Relaxed structures from a DFT study of these cases:
- H2 adsorbed on a full inhibitor layer of (diethylamino)trimethylsilane (bound by SiMe3(NEt2) + H* → SiC3H9* + C4H11N; 2.7 per nm²) on amorphous Al2O3 with 7.2 OH per nm²
- the reaction C3H9OSi* + H2 → C3H10OSi + H* at a full inhibitor layer of (diethylamino)trimethylsilane (bound by SiMe3(NEt2) + H* → SiC3H9* + C4H11N; 2.7 per nm²) on amorphous Al2O3 with 7.2 OH per nm²
- the reaction C3H9Si* + H2 → C3H10Si + H* at a full inhibitor layer of (diethylamino)trimethylsilane (bound by SiMe3(NEt2) + H* → SiC3H9* + C4H11N; 2.7 per nm²) on amorphous Al2O3 with 7.2 OH per nm²

They can include metastable forms and reference structures, such as a clean host or a free molecule. Learned potentials proposed many of the starting structures, and made any amorphous part.

A slab (Al36C9H40O61Si3), relaxed in r2SCAN+rVV10 with the first 52 atoms held:
149
Lattice="10.3634 0 0 -0.0736 10.699 0 0 0 30" pbc="T T F"
H 0.559 4.656 6
H 9.607 0.713 6.199
H 5.632 10.403 6.731
O 0.467 5.129 6.829
O 9.748 10.666 6.761
H 9.216 6.821 7.071
O 5.081 10.394 7.52
H 5.85 3.325 7.611
H 1.074 0.032 7.696
O 8.667 6.339 7.703
O 9.895 2.857 7.856
O 7.309 9.059 7.923
O 7.394 1.112 8.008
O 5.21 2.731 8.013
O 2.407 3.369 8.13
Al 9.449 4.684 8.081
Al 1.776 5.05 8.104
O 2.843 6.349 8.106
Al 8.641 10.293 8.097
O 1.708 0.529 8.281
Al 1.059 2.227 8.485
Al 5.694 1.061 8.626
O 7.882 4.029 8.639
O 9.609 8.793 8.656
Al 8.473 2.212 8.85
Al 5.698 9.097 8.78
Al 8.071 7.672 8.858
O 3.776 9.044 9.201
Al 3.864 3.176 9.336
O 0.419 4.942 9.326
O 9.387 0.712 9.424
Al 3.141 7.388 9.432
O 4.031 1.361 9.509
O 6.329 7.542 9.528
Al 2.936 10.63 9.5
O 5.972 10.427 9.972
Al 6.879 4.149 10.114
O 0.801 2.328 10.245
O 5.134 4.168 10.174
Al 10.305 8.272 10.16
O 1.593 7.613 10.329
O 9.011 7.104 10.36
O 7.605 2.534 10.503
O 2.728 4.054 10.619
Al 0.226 0.58 10.739
O 4.096 6.629 10.674
Al 0.954 4.024 10.781
O 1.936 10.629 10.955
O 7.274 5.504 11.122
Al 5.875 6.843 11.183
O 9.971 9.604 11.252
Al 4.009 4.947 11.604
Al 5.881 10.114 11.638
Al 8.894 5.924 11.711
O 10.071 4.548 11.964
Al 8.004 1.813 12.091
Al 1.99 7.28 12.081
O 9.728 1.319 12.198
O 6.369 8.449 12.198
O 4.382 10.543 12.487
O 6.871 0.548 12.584
O 2.474 5.654 12.562
O 5.234 5.977 12.622
O 0.28 7.432 12.677
Al 2.547 10.398 12.689
O 4.496 3.6 12.785
Al 10.097 9.138 12.904
O 2.739 8.535 13.071
O 7.602 3.118 13.17
O 2.295 1.443 13.284
O 8.626 5.915 13.524
O 0.883 10.242 13.533
Al 0.368 1.229 13.711
Al 3.505 2.551 13.766
Al 6.009 3.353 13.788
Al 9.704 4.335 13.847
Al 7.07 8.513 13.879
Al 5.365 0.238 14.022
O 8.819 8.608 13.959
Al 2.258 5.402 14.294
Al 5.141 6.162 14.325
O 0.233 2.882 14.389
O 5.061 1.918 14.469
Al 9.953 7.043 14.461
O 0.558 5.519 14.563
H 1.616 3.338 14.81
O 2.584 3.716 14.768
O 6.501 7.151 14.813
O 6.614 9.992 14.797
O 9.384 0.853 14.91
O 6.029 4.725 14.922
O 3.492 6.57 14.867
Al 2.846 8.359 14.947
O 3.861 10.024 14.879
Al 7.651 5.615 15.115
O 0.991 8.053 15.193
O 8.632 4.122 15.361
Al 8.035 10.651 15.692
Al 9.233 2.485 15.803
H 3.841 10.164 15.841
O 8.864 6.739 15.949
H 0.824 8.317 16.107
H 8.573 7.586 16.354
O 7.631 1.522 16.469
O 3.052 8.584 16.698
H 4.544 1.547 16.841
O 8.461 9.368 16.793
O 10.144 2.469 17.251
H 2.898 3.021 17.321
H 4.17 5.592 17.275
H 6.173 4.116 17.44
H 5.078 10.683 17.446
H 2.057 4.538 17.611
H 5.39 6.843 17.578
H 8.871 9.589 17.631
C 5.074 1.057 17.658
H 1.006 6.529 17.737
Si 6.779 1.775 17.889
C 4.457 6.401 17.948
C 2.306 3.572 18.053
Si 3.175 7.758 18.095
C 6.751 3.601 18.21
H 7.765 4.01 18.218
H 1.735 0.39 18.351
Si 0.752 2.65 18.525
C 1.471 7.105 18.543
H 4.472 1.155 18.564
H 8.471 6.838 18.754
H 0.81 7.95 18.768
H 2.943 3.763 18.921
H 4.674 5.956 18.922
C 1.26 0.96 19.156
H 6.292 3.826 19.176
H 7.858 6.938 19.166
H 7.368 10.457 19.164
C 7.591 0.835 19.281
H 8.661 1.037 19.334
H 4.796 9.171 19.342
H 1.49 6.467 19.429
H 0.419 0.371 19.53
H 9.969 4.607 19.515
C 3.759 8.856 19.489
H 3.146 9.75 19.6
C 10.256 3.616 19.879
H 1.983 1.043 19.973
H 7.15 1.119 20.241
H 9.351 3.122 20.238
H 3.717 8.304 20.432
H 0.554 3.76 20.737

A slab (Al36C9H40O61Si3), relaxed in r2SCAN+rVV10 with the first 52 atoms held:
149
Lattice="10.3634 0 0 -0.0736 10.699 0 0 0 30" pbc="T T F"
H 0.559 4.656 6
H 9.607 0.713 6.199
H 5.632 10.403 6.731
O 0.467 5.129 6.829
O 9.748 10.666 6.761
H 9.216 6.821 7.071
O 5.081 10.394 7.52
H 5.85 3.325 7.611
H 1.074 0.032 7.696
O 8.667 6.339 7.703
O 9.895 2.857 7.856
O 7.309 9.059 7.923
O 7.394 1.112 8.008
O 5.21 2.731 8.013
O 2.407 3.369 8.13
Al 9.449 4.684 8.081
Al 1.776 5.05 8.104
O 2.843 6.349 8.106
Al 8.641 10.293 8.097
O 1.708 0.529 8.281
Al 1.059 2.227 8.485
Al 5.694 1.061 8.626
O 7.882 4.029 8.639
O 9.609 8.793 8.656
Al 8.473 2.212 8.85
Al 5.698 9.097 8.78
Al 8.071 7.672 8.858
O 3.776 9.044 9.201
Al 3.864 3.176 9.336
O 0.419 4.942 9.326
O 9.387 0.712 9.424
Al 3.141 7.388 9.432
O 4.031 1.361 9.509
O 6.329 7.542 9.528
Al 2.936 10.63 9.5
O 5.972 10.427 9.972
Al 6.879 4.149 10.114
O 0.801 2.328 10.245
O 5.134 4.168 10.174
Al 10.305 8.272 10.16
O 1.593 7.613 10.329
O 9.011 7.104 10.36
O 7.605 2.534 10.503
O 2.728 4.054 10.619
Al 0.226 0.58 10.739
O 4.096 6.629 10.674
Al 0.954 4.024 10.781
O 1.936 10.629 10.955
O 7.274 5.504 11.122
Al 5.875 6.843 11.183
O 9.971 9.604 11.252
Al 4.009 4.947 11.604
Al 5.877 10.115 11.639
Al 8.894 5.924 11.709
O 10.07 4.547 11.965
Al 8.002 1.812 12.091
Al 1.989 7.279 12.081
O 9.727 1.323 12.2
O 6.368 8.45 12.198
O 4.378 10.538 12.493
O 6.87 0.547 12.582
O 2.47 5.651 12.557
O 5.236 5.973 12.618
O 0.279 7.435 12.675
Al 2.541 10.395 12.694
O 4.492 3.601 12.79
Al 10.095 9.14 12.904
O 2.736 8.531 13.076
O 7.597 3.114 13.172
O 2.291 1.444 13.28
O 8.628 5.922 13.518
O 0.875 10.247 13.537
Al 0.362 1.233 13.718
Al 3.501 2.549 13.769
Al 6.005 3.347 13.794
Al 9.706 4.341 13.845
Al 7.072 8.517 13.879
Al 5.357 0.232 14.029
O 8.82 8.611 13.961
Al 2.258 5.395 14.288
Al 5.142 6.157 14.319
O 0.238 2.888 14.406
O 5.053 1.912 14.473
Al 9.956 7.048 14.457
O 0.56 5.522 14.558
H 1.601 3.335 14.798
O 2.578 3.711 14.775
O 6.499 7.151 14.805
O 6.615 9.996 14.798
O 9.362 0.879 14.91
O 6.028 4.724 14.922
O 3.497 6.549 14.862
O 3.862 9.999 14.888
Al 2.854 8.337 14.955
Al 7.648 5.627 15.106
O 0.996 8.053 15.191
O 8.627 4.138 15.346
Al 8.014 10.683 15.698
Al 9.195 2.506 15.805
H 3.811 10.177 15.842
O 8.864 6.745 15.943
H 2.208 1.178 16.037
H 0.825 8.272 16.116
O 7.583 1.563 16.446
H 8.59 7.584 16.364
H 1.034 0.021 16.661
O 3.091 8.492 16.704
O 8.529 9.428 16.796
C 1.796 0.75 16.957
H 4.461 1.97 16.992
O 10.005 2.522 17.326
H 2.364 4.007 17.308
H 5.558 8.752 17.34
H 4.993 0.325 17.406
H 6.342 4.299 17.442
H 6.291 8.839 17.44
H 2.597 0.206 17.455
H 4.034 5.619 17.465
H 0.859 6.414 17.639
C 5.023 1.376 17.712
H 8.81 9.672 17.679
Si 6.79 1.922 17.882
Si 1.019 2.064 18.041
Si 2.941 7.754 18.145
C 6.911 3.749 18.195
H 7.948 4.091 18.185
C 2.123 3.547 18.267
C 4.14 6.325 18.291
H 5.169 6.689 18.292
H 0.473 8.011 18.293
C 1.17 7.168 18.368
H 4.51 1.43 18.675
H 3.064 3.311 18.767
H 1.606 4.298 18.87
H 6.478 3.994 19.169
H 3.985 5.765 19.217
H 7.24 10.559 19.151
C 7.534 0.925 19.268
H 8.612 1.063 19.325
H 1.023 6.735 19.362
H 4.317 9.388 19.424
C 3.313 8.967 19.52
H 2.601 9.796 19.534
H 0.286 0.333 19.72
C 0.747 1.323 19.741
H 1.714 1.216 20.243
H 7.108 1.235 20.226
H 0.128 1.969 20.369
H 3.256 8.471 20.493

A slab (Al36C9H38O61Si3), relaxed in r2SCAN+rVV10 with the first 52 atoms held:
147
Lattice="10.3634 0 0 -0.0736 10.699 0 0 0 30" pbc="T T F"
H 0.559 4.656 6
H 9.607 0.713 6.199
H 5.632 10.403 6.731
O 0.467 5.129 6.829
O 9.748 10.666 6.761
H 9.216 6.821 7.071
O 5.081 10.394 7.52
H 5.85 3.325 7.611
H 1.074 0.032 7.696
O 8.667 6.339 7.703
O 9.895 2.857 7.856
O 7.309 9.059 7.923
O 7.394 1.112 8.008
O 5.21 2.731 8.013
O 2.407 3.369 8.13
Al 9.449 4.684 8.081
Al 1.776 5.05 8.104
O 2.843 6.349 8.106
Al 8.641 10.293 8.097
O 1.708 0.529 8.281
Al 1.059 2.227 8.485
Al 5.694 1.061 8.626
O 7.882 4.029 8.639
O 9.609 8.793 8.656
Al 8.473 2.212 8.85
Al 5.698 9.097 8.78
Al 8.071 7.672 8.858
O 3.776 9.044 9.201
Al 3.864 3.176 9.336
O 0.419 4.942 9.326
O 9.387 0.712 9.424
Al 3.141 7.388 9.432
O 4.031 1.361 9.509
O 6.329 7.542 9.528
Al 2.936 10.63 9.5
O 5.972 10.427 9.972
Al 6.879 4.149 10.114
O 0.801 2.328 10.245
O 5.134 4.168 10.174
Al 10.305 8.272 10.16
O 1.593 7.613 10.329
O 9.011 7.104 10.36
O 7.605 2.534 10.503
O 2.728 4.054 10.619
Al 0.226 0.58 10.739
O 4.096 6.629 10.674
Al 0.954 4.024 10.781
O 1.936 10.629 10.955
O 7.274 5.504 11.122
Al 5.875 6.843 11.183
O 9.971 9.604 11.252
Al 4.009 4.947 11.604
Al 5.88 10.114 11.637
Al 8.893 5.924 11.71
O 10.069 4.546 11.965
Al 8.003 1.813 12.091
Al 1.988 7.279 12.079
O 9.727 1.319 12.204
O 6.369 8.45 12.2
O 4.38 10.543 12.482
O 6.871 0.548 12.583
O 2.469 5.651 12.555
O 5.236 5.974 12.618
O 0.28 7.436 12.679
Al 2.545 10.397 12.695
O 4.494 3.602 12.788
Al 10.094 9.141 12.904
O 2.74 8.531 13.068
O 7.6 3.117 13.171
O 2.289 1.447 13.277
O 8.626 5.921 13.521
O 0.879 10.243 13.538
Al 0.362 1.228 13.723
Al 3.502 2.55 13.765
Al 6.007 3.351 13.792
Al 9.7 4.335 13.847
Al 7.071 8.518 13.883
Al 5.358 0.238 14.019
O 8.82 8.613 13.963
Al 2.255 5.397 14.286
Al 5.143 6.158 14.321
O 0.234 2.883 14.408
O 5.055 1.916 14.471
Al 9.958 7.046 14.46
O 0.556 5.517 14.557
H 1.601 3.336 14.796
O 2.577 3.712 14.769
O 6.498 7.153 14.811
O 6.606 9.998 14.799
O 9.371 0.866 14.927
O 6.029 4.725 14.922
O 3.496 6.55 14.858
Al 2.86 8.344 14.94
O 3.849 10.022 14.862
Al 7.649 5.626 15.111
O 1.007 8.043 15.198
O 8.626 4.133 15.353
Al 8.011 10.673 15.705
Al 9.207 2.504 15.817
H 3.793 10.2 15.815
O 8.865 6.747 15.946
H 2.204 1.154 16.01
H 0.862 8.221 16.136
H 8.578 7.589 16.359
O 7.607 1.556 16.466
H 1.027 0.018 16.659
O 3.119 8.519 16.68
O 8.445 9.398 16.81
C 1.8 0.741 16.94
H 4.497 1.783 16.967
O 10.04 2.544 17.328
H 2.428 4.004 17.273
H 2.601 0.189 17.43
H 5.107 0.169 17.403
H 6.273 4.23 17.43
H 4.163 5.636 17.393
C 5.069 1.222 17.706
H 1.014 6.382 17.682
H 8.789 9.622 17.676
Si 6.799 1.873 17.901
Si 1.06 2.074 18.025
H 5.345 6.812 17.983
Si 3.081 7.764 18.116
C 2.21 3.529 18.231
C 6.84 3.704 18.201
H 7.868 4.076 18.206
C 4.349 6.391 18.159
C 1.34 7.124 18.417
H 0.625 7.955 18.391
H 4.527 1.252 18.654
H 3.162 3.248 18.687
H 1.745 4.28 18.874
H 4.372 5.88 19.124
H 6.385 3.948 19.164
H 7.361 10.554 19.195
C 7.586 0.933 19.302
H 8.652 1.138 19.37
H 1.242 6.664 19.404
H 4.504 9.366 19.38
C 3.494 8.963 19.491
H 2.798 9.805 19.522
H 0.328 0.361 19.719
C 0.807 1.343 19.732
H 1.781 1.219 20.215
H 7.129 1.225 20.252
H 0.211 1.999 20.372
H 3.445 8.463 20.462

A slab (Al36C6H30O60Si2), relaxed in r2SCAN+rVV10 with the first 52 atoms held:
134
Lattice="10.3634 0 0 -0.0736 10.699 0 0 0 30" pbc="T T F"
H 0.559 4.656 6
H 9.607 0.713 6.199
H 5.632 10.403 6.731
O 0.467 5.129 6.829
O 9.748 10.666 6.761
H 9.216 6.821 7.071
O 5.081 10.394 7.52
H 5.85 3.325 7.611
H 1.074 0.032 7.696
O 8.667 6.339 7.703
O 9.895 2.857 7.856
O 7.309 9.059 7.923
O 7.394 1.112 8.008
O 5.21 2.731 8.013
O 2.407 3.369 8.13
Al 9.449 4.684 8.081
Al 1.776 5.05 8.104
O 2.843 6.349 8.106
Al 8.641 10.293 8.097
O 1.708 0.529 8.281
Al 1.059 2.227 8.485
Al 5.694 1.061 8.626
O 7.882 4.029 8.639
O 9.609 8.793 8.656
Al 8.473 2.212 8.85
Al 5.698 9.097 8.78
Al 8.071 7.672 8.858
O 3.776 9.044 9.201
Al 3.864 3.176 9.336
O 0.419 4.942 9.326
O 9.387 0.712 9.424
Al 3.141 7.388 9.432
O 4.031 1.361 9.509
O 6.329 7.542 9.528
Al 2.936 10.63 9.5
O 5.972 10.427 9.972
Al 6.879 4.149 10.114
O 0.801 2.328 10.245
O 5.134 4.168 10.174
Al 10.305 8.272 10.16
O 1.593 7.613 10.329
O 9.011 7.104 10.36
O 7.605 2.534 10.503
O 2.728 4.054 10.619
Al 0.226 0.58 10.739
O 4.096 6.629 10.674
Al 0.954 4.024 10.781
O 1.936 10.629 10.955
O 7.274 5.504 11.122
Al 5.875 6.843 11.183
O 9.971 9.604 11.252
Al 4.009 4.947 11.604
Al 8.889 5.928 11.725
Al 5.939 10.115 11.673
O 10.091 4.556 11.971
Al 1.942 7.226 12.041
Al 8.032 1.806 12.084
O 9.775 1.331 12.209
O 6.435 8.425 12.188
O 7.069 0.443 12.528
O 2.488 5.648 12.597
O 5.233 5.974 12.631
Al 2.539 10.384 12.648
O 4.423 10.52 12.606
O 0.265 7.436 12.687
O 4.498 3.567 12.775
O 2.737 8.547 12.856
Al 10.045 9.136 12.887
O 7.586 3.079 13.188
O 2.296 1.39 13.301
O 8.679 5.912 13.534
O 0.865 10.197 13.576
Al 0.362 1.212 13.73
Al 3.513 2.517 13.744
Al 6.001 3.364 13.81
Al 9.741 4.359 13.857
Al 7.063 8.519 13.911
O 8.843 8.637 14.028
Al 5.195 0.137 14.232
H 4.786 8.139 14.163
Al 2.297 5.324 14.329
Al 5.19 6.311 14.335
O 0.253 2.877 14.401
O 5.026 1.874 14.507
Al 10.061 7.066 14.519
O 0.609 5.524 14.588
Al 3.152 8.201 14.57
H 1.583 3.273 14.769
O 2.576 3.634 14.771
O 6.565 10.006 14.848
O 6.045 4.765 14.898
O 6.672 7.117 14.886
O 9.403 0.858 14.966
O 3.484 6.433 15.002
Al 7.705 5.623 15.116
H 1.042 9.032 15.084
O 3.642 9.952 15.091
O 1.313 8.1 15.178
O 8.668 4.131 15.358
Al 8.068 -0.001 15.716
Al 9.231 2.509 15.823
H 3.129 10.434 15.761
O 8.992 6.733 15.98
H 2.206 1.19 16.116
H 8.651 7.563 16.368
O 7.623 1.602 16.471
H 1.071 0.008 16.807
O 8.384 9.444 16.854
H 4.505 1.764 17.004
C 1.845 0.743 17.05
H 2.626 3.911 17.241
O 10.088 2.551 17.325
H 6.146 4.265 17.311
H 5.165 0.175 17.456
H 2.668 0.247 17.567
H 8.98 9.634 17.58
C 5.104 1.231 17.742
Si 6.808 1.961 17.891
Si 1.09 2.135 18.076
C 6.746 3.807 18.101
H 7.751 4.235 18.081
C 2.258 3.585 18.215
H 4.581 1.275 18.701
H 1.732 4.428 18.671
H 3.123 3.356 18.841
H 6.292 4.061 19.062
H 7.697 0.076 19.233
C 7.639 1.162 19.349
H 8.643 1.553 19.493
H 0.252 0.528 19.81
C 0.828 1.456 19.799
H 1.802 1.241 20.248
H 7.063 1.363 20.257
H 0.322 2.171 20.452

A slab (Al36C9H40O61Si3), relaxed in r2SCAN+rVV10 with the first 52 atoms held:
149
Lattice="10.3634 0 0 -0.0736 10.699 0 0 0 30" pbc="T T F"
H 0.559 4.656 6
H 9.607 0.713 6.199
H 5.632 10.403 6.731
O 0.467 5.129 6.829
O 9.748 10.666 6.761
H 9.216 6.821 7.071
O 5.081 10.394 7.52
H 5.85 3.325 7.611
H 1.074 0.032 7.696
O 8.667 6.339 7.703
O 9.895 2.857 7.856
O 7.309 9.059 7.923
O 7.394 1.112 8.008
O 5.21 2.731 8.013
O 2.407 3.369 8.13
Al 9.449 4.684 8.081
Al 1.776 5.05 8.104
O 2.843 6.349 8.106
Al 8.641 10.293 8.097
O 1.708 0.529 8.281
Al 1.059 2.227 8.485
Al 5.694 1.061 8.626
O 7.882 4.029 8.639
O 9.609 8.793 8.656
Al 8.473 2.212 8.85
Al 5.698 9.097 8.78
Al 8.071 7.672 8.858
O 3.776 9.044 9.201
Al 3.864 3.176 9.336
O 0.419 4.942 9.326
O 9.387 0.712 9.424
Al 3.141 7.388 9.432
O 4.031 1.361 9.509
O 6.329 7.542 9.528
Al 2.936 10.63 9.5
O 5.972 10.427 9.972
Al 6.879 4.149 10.114
O 0.801 2.328 10.245
O 5.134 4.168 10.174
Al 10.305 8.272 10.16
O 1.593 7.613 10.329
O 9.011 7.104 10.36
O 7.605 2.534 10.503
O 2.728 4.054 10.619
Al 0.226 0.58 10.739
O 4.096 6.629 10.674
Al 0.954 4.024 10.781
O 1.936 10.629 10.955
O 7.274 5.504 11.122
Al 5.875 6.843 11.183
O 9.971 9.604 11.252
Al 4.009 4.947 11.604
Al 5.881 10.115 11.638
Al 8.894 5.924 11.711
O 10.071 4.549 11.964
Al 8.004 1.814 12.091
Al 1.989 7.279 12.081
O 9.727 1.32 12.198
O 6.369 8.45 12.198
O 4.381 10.542 12.487
O 6.871 0.549 12.583
O 2.474 5.654 12.562
O 5.234 5.976 12.622
O 0.279 7.432 12.676
Al 2.546 10.397 12.69
O 4.495 3.6 12.785
Al 10.096 9.137 12.904
O 2.738 8.534 13.071
O 7.603 3.119 13.17
O 2.294 1.443 13.285
O 8.625 5.915 13.524
O 0.882 10.242 13.533
Al 0.367 1.228 13.711
Al 3.505 2.55 13.765
Al 6.009 3.353 13.788
Al 9.701 4.334 13.846
Al 7.07 8.513 13.88
Al 5.364 0.238 14.023
O 8.819 8.607 13.959
Al 2.256 5.403 14.294
Al 5.14 6.162 14.326
O 0.231 2.881 14.39
O 5.06 1.919 14.469
Al 9.951 7.043 14.461
O 0.557 5.518 14.562
H 1.619 3.338 14.813
O 2.584 3.716 14.767
O 6.499 7.151 14.813
O 6.612 9.992 14.797
O 9.383 0.849 14.91
O 6.027 4.725 14.922
O 3.491 6.57 14.868
Al 2.845 8.359 14.946
O 3.859 10.025 14.878
Al 7.65 5.615 15.116
O 0.991 8.051 15.193
O 8.631 4.122 15.36
Al 8.032 10.652 15.694
Al 9.233 2.484 15.801
H 3.836 10.162 15.841
O 8.862 6.739 15.949
H 0.827 8.307 16.11
H 8.571 7.583 16.359
O 7.629 1.527 16.466
O 3.047 8.59 16.698
O 8.451 9.369 16.796
H 4.547 1.59 16.852
O 10.142 2.464 17.25
H 2.899 3.054 17.334
H 4.164 5.611 17.28
H 5.136 0.023 17.463
H 6.161 4.136 17.461
H 2.02 4.559 17.568
H 5.387 6.854 17.599
H 8.859 9.584 17.636
C 5.074 1.097 17.67
H 0.995 6.56 17.763
Si 6.788 1.795 17.889
C 2.286 3.613 18.042
C 4.45 6.414 17.96
Si 3.174 7.776 18.102
C 6.779 3.624 18.202
H 7.792 4.033 18.154
H 1.741 0.417 18.367
Si 0.746 2.671 18.524
H 4.477 1.208 18.578
C 1.469 7.137 18.564
H 8.664 6.899 18.84
H 0.817 7.989 18.79
H 2.908 3.844 18.911
H 4.657 5.962 18.933
C 1.276 0.995 19.172
H 6.372 3.855 19.189
H 7.99 6.946 19.152
H 7.36 10.477 19.174
C 7.602 0.853 19.279
H 8.677 1.036 19.312
H 4.799 9.204 19.327
H 9.947 4.627 19.5
H 1.487 6.501 19.453
C 3.766 8.885 19.485
H 0.445 0.406 19.567
H 3.149 9.777 19.599
C 10.239 3.64 19.869
H 2.011 1.094 19.975
H 7.184 1.152 20.244
H 9.337 3.142 20.23
H 3.736 8.336 20.431
H 0.535 3.793 20.728

A slab (Al36C9H40O61Si3), relaxed in r2SCAN+rVV10 with the first 52 atoms held:
149
Lattice="10.3634 0 0 -0.0736 10.699 0 0 0 30" pbc="T T F"
H 0.559 4.656 6
H 9.607 0.713 6.199
H 5.632 10.403 6.731
O 0.467 5.129 6.829
O 9.748 10.666 6.761
H 9.216 6.821 7.071
O 5.081 10.394 7.52
H 5.85 3.325 7.611
H 1.074 0.032 7.696
O 8.667 6.339 7.703
O 9.895 2.857 7.856
O 7.309 9.059 7.923
O 7.394 1.112 8.008
O 5.21 2.731 8.013
O 2.407 3.369 8.13
Al 9.449 4.684 8.081
Al 1.776 5.05 8.104
O 2.843 6.349 8.106
Al 8.641 10.293 8.097
O 1.708 0.529 8.281
Al 1.059 2.227 8.485
Al 5.694 1.061 8.626
O 7.882 4.029 8.639
O 9.609 8.793 8.656
Al 8.473 2.212 8.85
Al 5.698 9.097 8.78
Al 8.071 7.672 8.858
O 3.776 9.044 9.201
Al 3.864 3.176 9.336
O 0.419 4.942 9.326
O 9.387 0.712 9.424
Al 3.141 7.388 9.432
O 4.031 1.361 9.509
O 6.329 7.542 9.528
Al 2.936 10.63 9.5
O 5.972 10.427 9.972
Al 6.879 4.149 10.114
O 0.801 2.328 10.245
O 5.134 4.168 10.174
Al 10.305 8.272 10.16
O 1.593 7.613 10.329
O 9.011 7.104 10.36
O 7.605 2.534 10.503
O 2.728 4.054 10.619
Al 0.226 0.58 10.739
O 4.096 6.629 10.674
Al 0.954 4.024 10.781
O 1.936 10.629 10.955
O 7.274 5.504 11.122
Al 5.875 6.843 11.183
O 9.971 9.604 11.252
Al 4.009 4.947 11.604
Al 5.881 10.114 11.637
Al 8.893 5.924 11.71
O 10.069 4.546 11.965
Al 8.003 1.814 12.091
Al 1.988 7.278 12.079
O 9.727 1.32 12.203
O 6.37 8.45 12.2
O 4.38 10.544 12.48
O 6.87 0.549 12.583
O 2.469 5.651 12.556
O 5.236 5.974 12.619
O 0.28 7.436 12.679
Al 2.546 10.398 12.694
O 4.494 3.602 12.789
Al 10.094 9.141 12.904
O 2.74 8.53 13.067
O 7.601 3.117 13.172
O 2.289 1.448 13.276
O 8.626 5.921 13.521
O 0.88 10.244 13.538
Al 0.363 1.229 13.721
Al 3.501 2.551 13.766
Al 6.007 3.351 13.793
Al 9.7 4.336 13.847
Al 7.07 8.517 13.882
Al 5.359 0.239 14.017
O 8.819 8.614 13.964
Al 2.255 5.397 14.287
Al 5.143 6.157 14.322
O 0.233 2.884 14.407
O 5.055 1.917 14.471
Al 9.958 7.046 14.459
O 0.557 5.517 14.558
H 1.601 3.335 14.797
O 2.576 3.712 14.771
O 6.498 7.152 14.811
O 6.605 9.997 14.797
O 9.371 0.866 14.922
O 6.029 4.725 14.925
O 3.496 6.551 14.86
Al 2.859 8.345 14.939
O 3.847 10.024 14.859
Al 7.649 5.626 15.112
O 1.005 8.045 15.197
O 8.626 4.134 15.355
Al 8.014 10.669 15.7
Al 9.206 2.502 15.815
H 3.788 10.201 15.812
O 8.865 6.748 15.945
H 2.211 1.172 16.012
H 0.85 8.246 16.129
H 8.577 7.594 16.351
O 7.607 1.549 16.463
H 1.038 0.029 16.662
O 3.12 8.526 16.679
O 8.463 9.388 16.794
C 1.808 0.755 16.942
H 4.499 1.837 16.977
O 10.035 2.542 17.327
H 2.394 4.032 17.285
H 2.612 0.208 17.432
H 5.077 0.207 17.393
H 4.166 5.633 17.413
H 6.315 4.236 17.477
C 5.064 1.258 17.707
H 1.022 6.41 17.705
H 8.698 9.591 17.7
Si 6.808 1.865 17.903
H 5.359 6.834 17.926
Si 1.056 2.08 18.028
Si 3.099 7.778 18.118
C 2.188 3.548 18.242
C 6.886 3.69 18.232
H 7.917 4.048 18.228
C 4.374 6.41 18.151
C 1.36 7.144 18.443
H 0.654 7.984 18.426
H 4.528 1.287 18.659
H 3.147 3.282 18.692
H 8.501 6.753 18.697
H 1.713 4.289 18.889
H 4.437 5.925 19.128
H 7.966 7.021 19.139
H 6.447 3.926 19.205
H 7.279 10.504 19.165
C 7.578 0.87 19.278
H 8.657 1.006 19.316
H 1.269 6.681 19.429
H 4.536 9.387 19.356
C 3.528 8.983 19.483
H 2.832 9.823 19.523
H 0.349 0.345 19.709
C 0.8 1.34 19.731
H 1.769 1.241 20.229
H 7.17 1.178 20.245
H 0.176 1.978 20.363
H 3.496 8.483 20.455
